Relaxed crystal structures

TlHCl2 (I4/mcm), relaxed in r2SCAN+rVV10:
{"group": "I4/mcm", "cell": {"a": 7.032, "c": 7.66}, "sites": [["Tl", "4a", 0, 0, 0.25], ["H", "4d", 0, 0.5, 0], ["Cl", "8h", 0.1563, 0.6563, 0]]}

TlInCl2 (R-3m), relaxed in r2SCAN+rVV10:
{"group": "R-3m", "cell": {"a": 4.492, "c": 21.895}, "sites": [["Tl", "3a", 0, 0, 0], ["In", "3b", 0, 0, 0.5], ["Cl", "6c", 0, 0, 0.2492]]}

TlInCl2 (Pmmn), relaxed in r2SCAN+rVV10:
{"group": "Pmmn", "origin": 2, "cell": {"a": 4.568, "b": 4.207, "c": 12.091}, "sites": [["In", "2a", 0.25, 0.25, 0.1385], ["Cl", "2a", 0.25, 0.25, 0.9061], ["Tl", "2b", 0.25, 0.75, 0.6414], ["Cl", "2b", 0.25, 0.75, 0.3982]]}

TlInCl2 (Pmmn), relaxed in r2SCAN+rVV10:
{"group": "Pmmn", "origin": 2, "cell": {"a": 5.371, "b": 7.452, "c": 5.516}, "sites": [["Tl", "2a", 0.25, 0.25, 0.3168], ["In", "2b", 0.25, 0.75, 0.1879], ["Cl", "4e", 0.25, -0.0022, 0.7763]]}

TlInCl2 (P21/m), relaxed in r2SCAN+rVV10:
{"group": "P2_1/m", "cell": {"a": 8.432, "b": 4.513, "c": 6.445, "beta": 109.32}, "sites": [["In", "2e", 0.1974, 0.25, 0.2637], ["Tl", "2e", 0.6977, 0.25, 0.3019], ["Cl", "2e", 0.0742, 0.25, 0.8148], ["Cl", "2e", 0.5843, 0.25, 0.8047]]}

TlInCl2 (P21/m), relaxed in r2SCAN+rVV10:
{"group": "P2_1/m", "cell": {"a": 8.428, "b": 4.542, "c": 6.35, "beta": 107.94}, "sites": [["In", "2e", 0.9411, 0.25, 0.2864], ["Tl", "2e", 0.4359, 0.25, 0.2772], ["Cl", "2e", 0.8322, 0.25, 0.8194], ["Cl", "2e", 0.3235, 0.25, 0.7917]]}
